Relaxed structures: P6/mmm CoSn(10-10) on Fm-3m Au(100)

4 cells of CoSn(10-10) on 10 of Au(100), with [0001] along [001]; the film is strained by −1.5% and −1.8% in the plane and +1.4% along its normal. The learned potential PET-MAD placed the film on the substrate, for up to three pairs of terminations. DFT then relaxed up to 6 Å on each side of the interface, with the rest of the substrate held and the rest of the film rigid, and the same atoms of each slab alone.

The interface (60 Au, 36 Co and 36 Sn atoms), relaxed in r2SCAN+rVV10:
132
Lattice="2.9074 2.9074 0 -14.5368 14.5368 0 0 0 38.4" pbc="T T F"
Au -1.451 4.355 6.832
Au 1.456 4.355 6.832
Au -4.358 7.262 6.832
Au -1.451 7.262 6.832
Au -7.266 10.17 6.832
Au -4.358 10.17 6.832
Au -10.173 13.077 6.832
Au -7.266 13.077 6.832
Au -13.08 15.984 6.832
Au -10.173 15.984 6.832
Au 0.001 2.9 8.869
Au -2.906 5.807 8.869
Au 0.001 5.807 8.869
Au -5.814 8.715 8.869
Au -2.906 8.715 8.869
Au -8.721 11.622 8.869
Au -5.814 11.622 8.869
Au -11.629 14.529 8.869
Au -8.721 14.529 8.869
Au -11.629 17.437 8.869
Au -1.447 1.457 10.937
Au -4.354 4.364 10.937
Au -1.447 4.364 10.937
Au -7.262 7.271 10.937
Au -4.354 7.271 10.937
Au -10.169 10.179 10.937
Au -7.262 10.179 10.937
Au -13.076 13.086 10.937
Au -10.169 13.086 10.937
Au -13.076 15.993 10.937
Au -8.728 8.741 12.948
Au -14.514 14.527 12.94
Au -2.925 2.938 13.003
Au -0.023 2.943 12.98
Au -5.792 5.804 12.982
Au -2.906 5.826 13.035
Au -5.793 8.713 12.963
Au -11.614 11.627 13.025
Au -8.745 11.665 13.012
Au -11.566 14.486 13
Au -7.26 10.181 14.936
Au -13.043 15.964 14.88
Au -1.473 1.487 14.961
Au -7.252 7.266 14.974
Au -10.182 10.196 15.05
Au -13.03 13.044 15.048
Au -4.365 4.378 15.084
Au -1.484 4.405 15.134
Au -4.371 7.291 15.069
Au -10.143 13.065 15.241
Au 0.115 2.809 16.828
Au -5.872 8.795 16.892
Au -2.983 5.903 16.997
Au -8.57 11.492 16.969
Au -11.72 14.643 16.956
Au -0.015 0.031 17.412
Au -8.665 8.681 17.438
Au -5.908 5.924 17.677
Au -11.77 11.787 17.777
Au -2.476 2.494 17.931
Co -7.418 10.342 19.08
Co -3.858 6.782 19.2
Co -0.229 3.155 19.293
Sn -2.014 4.94 19.323
Co -11.026 13.952 19.256
Sn -12.908 15.833 19.309
Sn -9.276 12.202 19.389
Sn -5.614 8.54 19.466
Sn -8.898 8.916 20.531
Sn -5.265 5.283 20.616
Sn -1.629 1.647 20.705
Sn -12.536 12.553 20.651
Co -2.923 5.848 21.538
Co -8.322 11.247 21.522
Co -11.973 14.898 21.538
Co 0.716 2.209 21.558
Co -1.067 3.993 21.597
Co -4.688 7.614 21.608
Co -6.576 9.501 21.56
Co -10.196 13.121 21.6
Sn -3.457 3.475 22.29
Sn -7.094 7.112 22.294
Sn -10.7 10.718 22.281
Sn -14.344 14.362 22.291
Sn -0.177 3.103 23.84
Co -2.004 4.929 23.818
Sn -3.809 6.735 23.845
Co -5.638 8.563 23.818
Sn -7.449 10.374 23.836
Co -9.251 12.176 23.811
Sn -11.082 14.007 23.838
Co -12.894 15.819 23.81
Sn -3.449 3.467 25.326
Sn -7.083 7.101 25.326
Sn -10.717 10.735 25.326
Sn -14.352 14.37 25.326
Co 0.73 2.197 26.105
Co -1.087 4.014 26.109
Co -2.904 5.832 26.105
Co -4.721 7.649 26.109
Co -6.539 9.466 26.105
Co -8.355 11.283 26.109
Co -10.173 13.1 26.105
Co -11.989 14.917 26.109
Sn -1.632 1.65 26.918
Sn -5.266 5.285 26.918
Sn -8.9 8.919 26.918
Sn -12.534 12.553 26.918
Sn -1.998 4.925 28.335
Sn -5.633 8.559 28.335
Sn -9.267 12.193 28.335
Sn -12.901 15.827 28.335
Co -0.181 3.107 28.42
Co -3.815 6.742 28.42
Co -7.449 10.376 28.42
Co -11.084 14.01 28.42
Sn -1.637 1.653 30.032
Sn -5.271 5.287 30.032
Sn -8.905 8.921 30.032
Sn -12.54 12.555 30.032
Co 0.782 2.14 30.555
Co -1.149 4.073 30.554
Co -2.852 5.774 30.555
Co -4.784 7.707 30.554
Co -6.486 9.408 30.555
Co -8.418 11.342 30.554
Co -10.12 13.043 30.555
Co -12.052 14.976 30.554
Sn -3.454 3.47 31.553
Sn -7.088 7.105 31.553
Sn -10.723 10.739 31.553
Sn -14.357 14.373 31.553

The strained slab of P6/mmm CoSn(10-10) alone (36 Co and 36 Sn atoms), relaxed in r2SCAN+rVV10:
72
Lattice="2.9074 2.9074 0 -14.5368 14.5368 0 0 0 25.6" pbc="T T F"
Co -0.175 3.103 6.658
Sn -1.994 4.919 6.696
Co -3.809 6.737 6.658
Sn -5.628 8.553 6.696
Co -7.444 10.371 6.658
Sn -9.262 12.187 6.696
Co -11.078 14.006 6.658
Sn -12.896 15.821 6.696
Sn -1.628 1.648 7.976
Sn -5.262 5.282 7.976
Sn -8.896 8.917 7.976
Sn -12.53 12.551 7.976
Co 0.711 2.217 8.941
Co -1.06 3.987 8.941
Co -2.924 5.851 8.941
Co -4.694 7.621 8.941
Co -6.558 9.486 8.941
Co -8.328 11.256 8.941
Co -10.192 13.12 8.941
Co -11.962 14.89 8.941
Sn -3.445 3.466 9.655
Sn -7.079 7.1 9.655
Sn -10.713 10.734 9.655
Sn -14.348 14.368 9.655
Sn -0.174 3.102 11.216
Co -1.991 4.919 11.187
Sn -3.808 6.736 11.216
Co -5.625 8.553 11.187
Sn -7.442 10.37 11.216
Co -9.259 12.187 11.187
Sn -11.076 14.005 11.216
Co -12.893 15.821 11.187
Sn -3.442 3.463 12.701
Sn -7.076 7.098 12.701
Sn -10.71 10.732 12.701
Sn -14.345 14.366 12.701
Co 0.737 2.194 13.479
Co -1.079 4.011 13.483
Co -2.897 5.828 13.479
Co -4.714 7.645 13.483
Co -6.532 9.462 13.479
Co -8.348 11.279 13.483
Co -10.166 13.096 13.479
Co -11.982 14.913 13.483
Sn -1.625 1.647 14.293
Sn -5.259 5.281 14.293
Sn -8.893 8.915 14.293
Sn -12.527 12.549 14.293
Sn -1.991 4.921 15.71
Sn -5.626 8.555 15.71
Sn -9.26 12.189 15.71
Sn -12.894 15.823 15.71
Co -0.174 3.104 15.794
Co -3.808 6.738 15.794
Co -7.442 10.372 15.794
Co -11.077 14.007 15.794
Sn -1.63 1.649 17.406
Sn -5.264 5.283 17.406
Sn -8.898 8.918 17.406
Sn -12.533 12.552 17.406
Co 0.789 2.136 17.929
Co -1.142 4.07 17.928
Co -2.845 5.771 17.929
Co -4.777 7.704 17.928
Co -6.479 9.405 17.929
Co -8.411 11.338 17.928
Co -10.113 13.039 17.929
Co -12.045 14.972 17.928
Sn -3.447 3.467 18.927
Sn -7.081 7.101 18.927
Sn -10.716 10.735 18.927
Sn -14.35 14.37 18.927

The interface (60 Au, 36 Co and 36 Sn atoms), relaxed in r2SCAN+rVV10:
132
Lattice="2.9074 2.9074 0 -14.5368 14.5368 0 0 0 38.4" pbc="T T F"
Au -1.451 4.355 7.022
Au 1.456 4.355 7.022
Au -4.358 7.262 7.022
Au -1.451 7.262 7.022
Au -7.266 10.17 7.022
Au -4.358 10.17 7.022
Au -10.173 13.077 7.022
Au -7.266 13.077 7.022
Au -13.08 15.984 7.022
Au -10.173 15.984 7.022
Au 0.001 2.9 9.059
Au -2.906 5.807 9.059
Au 0.001 5.807 9.059
Au -5.814 8.715 9.059
Au -2.906 8.715 9.059
Au -8.721 11.622 9.059
Au -5.814 11.622 9.059
Au -11.629 14.529 9.059
Au -8.721 14.529 9.059
Au -11.629 17.437 9.059
Au -1.447 1.457 11.127
Au -4.354 4.364 11.127
Au -1.447 4.364 11.127
Au -7.262 7.271 11.127
Au -4.354 7.271 11.127
Au -10.169 10.179 11.127
Au -7.262 10.179 11.127
Au -13.076 13.086 11.127
Au -10.169 13.086 11.127
Au -13.076 15.993 11.127
Au -0.038 5.772 13.113
Au -0.001 2.819 13.153
Au -2.993 5.808 13.151
Au -5.803 8.748 13.226
Au -8.656 8.772 13.202
Au -2.956 8.752 13.204
Au -11.575 11.693 13.2
Au -8.667 11.681 13.174
Au -11.598 14.549 13.223
Au -11.595 17.396 13.205
Au -1.526 4.283 15.047
Au 1.318 4.242 15.2
Au -1.57 7.126 15.193
Au 1.425 1.454 15.276
Au -4.363 7.229 15.274
Au -7.248 7.302 15.34
Au -10.051 10.298 15.252
Au -7.135 10.349 15.262
Au -13.034 13.11 15.334
Au -9.997 13.216 15.261
Au -0.466 2.879 17.144
Au -2.935 5.348 17.138
Au -8.484 9.162 17.332
Au -11.185 11.867 17.332
Au 0.074 0.078 17.432
Au -5.74 5.849 17.424
Au -5.656 8.587 17.384
Au -11.723 14.7 17.372
Au -8.402 11.944 17.64
Au -0.229 5.582 17.921
Sn -6.354 10.386 19.247
Sn 1.012 3.119 19.298
Sn -2.67 6.803 19.306
Sn -9.946 13.976 19.252
Co -1.38 2.582 20.03
Co -3.21 4.414 20.038
Co -6.858 8.041 20.012
Co -8.677 9.834 20.04
Co -10.495 11.651 20.038
Co -12.292 13.472 20.01
Co 0.412 0.766 20.088
Co -5.028 6.206 20.085
Sn -4.511 8.596 20.724
Sn -11.736 15.819 20.726
Sn -0.844 4.944 20.764
Sn -8.133 12.196 20.763
Sn -0.484 1.669 22.312
Co -2.305 3.484 22.267
Sn -4.123 5.308 22.313
Co -5.955 7.133 22.26
Sn -7.768 8.932 22.292
Co -9.581 10.746 22.27
Sn -11.397 12.56 22.291
Co -13.195 14.371 22.261
Sn -0.852 4.937 23.792
Sn -4.489 8.572 23.776
Sn -8.124 12.202 23.791
Sn -11.754 15.836 23.776
Co 0.417 0.758 24.559
Co -1.399 2.575 24.562
Co -3.217 4.392 24.559
Co -5.033 6.209 24.562
Co -6.851 8.026 24.559
Co -8.668 9.843 24.562
Co -10.485 11.661 24.559
Co -12.302 13.478 24.562
Sn 0.963 3.117 25.341
Sn -2.671 6.752 25.341
Sn -6.305 10.386 25.341
Sn -9.939 14.02 25.341
Co -0.494 1.668 26.842
Sn -2.313 3.483 26.831
Co -4.128 5.302 26.842
Sn -5.947 7.117 26.831
Co -7.763 8.937 26.842
Sn -9.581 10.751 26.831
Co -11.397 12.571 26.842
Sn -13.216 14.386 26.831
Sn 0.96 3.12 28.379
Sn -2.675 6.754 28.379
Sn -6.309 10.389 28.379
Sn -9.943 14.023 28.379
Co 0.435 0.739 29.101
Co -1.423 2.597 29.098
Co -3.2 4.373 29.101
Co -5.057 6.231 29.098
Co -6.834 8.008 29.101
Co -8.691 9.865 29.098
Co -10.468 11.642 29.101
Co -12.325 13.499 29.098
Sn -0.857 4.935 30.045
Sn -4.492 8.569 30.045
Sn -8.126 12.204 30.045
Sn -11.76 15.838 30.045
Sn -0.502 1.666 31.369
Co -2.315 3.488 31.361
Sn -4.137 5.3 31.369
Co -5.949 7.122 31.361
Sn -7.771 8.934 31.369
Co -9.583 10.756 31.361
Sn -11.405 12.568 31.369
Co -13.218 14.39 31.361

The strained slab of P6/mmm CoSn(10-10) alone (36 Co and 36 Sn atoms), relaxed in r2SCAN+rVV10:
72
Lattice="2.9074 2.9074 0 -14.5368 14.5368 0 0 0 25.6" pbc="T T F"
Sn 0.954 3.103 6.765
Sn -2.68 6.737 6.765
Sn -6.314 10.371 6.765
Sn -9.948 14.005 6.765
Co 0.343 0.807 7.689
Co -1.342 2.491 7.688
Co -3.292 4.441 7.689
Co -4.976 6.125 7.688
Co -6.926 8.075 7.689
Co -8.61 9.759 7.688
Co -10.56 11.709 7.689
Co -12.244 13.394 7.688
Sn -0.863 4.92 8.202
Sn -4.497 8.554 8.202
Sn -8.132 12.188 8.202
Sn -11.766 15.822 8.202
Co -2.316 3.465 9.779
Co -5.95 7.1 9.78
Co -9.585 10.734 9.78
Co -13.219 14.368 9.78
Sn -0.5 1.649 9.926
Sn -4.134 5.283 9.926
Sn -7.768 8.917 9.926
Sn -11.402 12.551 9.926
Sn -0.862 4.918 11.31
Sn -4.496 8.553 11.31
Sn -8.13 12.187 11.31
Sn -11.764 15.821 11.31
Co 0.409 0.74 12.119
Co -1.407 2.558 12.123
Co -3.225 4.375 12.119
Co -5.041 6.192 12.123
Co -6.859 8.009 12.119
Co -8.676 9.826 12.123
Co -10.493 11.643 12.119
Co -12.31 13.46 12.123
Sn 0.955 3.1 12.901
Sn -2.679 6.734 12.901
Sn -6.313 10.368 12.901
Sn -9.947 14.002 12.901
Co -0.502 1.651 14.402
Sn -2.321 3.466 14.391
Co -4.136 5.285 14.402
Sn -5.955 7.1 14.391
Co -7.771 8.919 14.402
Sn -9.589 10.734 14.391
Co -11.405 12.553 14.402
Sn -13.223 14.368 14.391
Sn 0.952 3.103 15.939
Sn -2.683 6.737 15.939
Sn -6.317 10.371 15.939
Sn -9.951 14.005 15.939
Co 0.427 0.722 16.661
Co -1.431 2.579 16.658
Co -3.208 4.356 16.661
Co -5.065 6.213 16.658
Co -6.842 7.99 16.661
Co -8.699 9.848 16.658
Co -10.476 11.624 16.661
Co -12.333 13.482 16.658
Sn -0.865 4.918 17.606
Sn -4.5 8.552 17.606
Sn -8.134 12.186 17.606
Sn -11.768 15.82 17.606
Sn -0.51 1.648 18.929
Co -2.323 3.47 18.921
Sn -4.145 5.282 18.929
Co -5.957 7.104 18.921
Sn -7.779 8.917 18.929
Co -9.591 10.739 18.921
Sn -11.413 12.551 18.929
Co -13.226 14.373 18.921
